Relaxed crystal structures

CuZn2GaTe4 (I-42m), relaxed in r2SCAN+rVV10:
{"group": "I-42m", "cell": {"a": 6.041, "c": 12.051}, "sites": [["Cu", "2a", 0, 0, 0], ["Zn", "4d", 0, 0.5, 0.25], ["Ga", "2b", 0, 0, 0.5], ["Te", "8i", 0.245, 0.245, 0.1228]]}
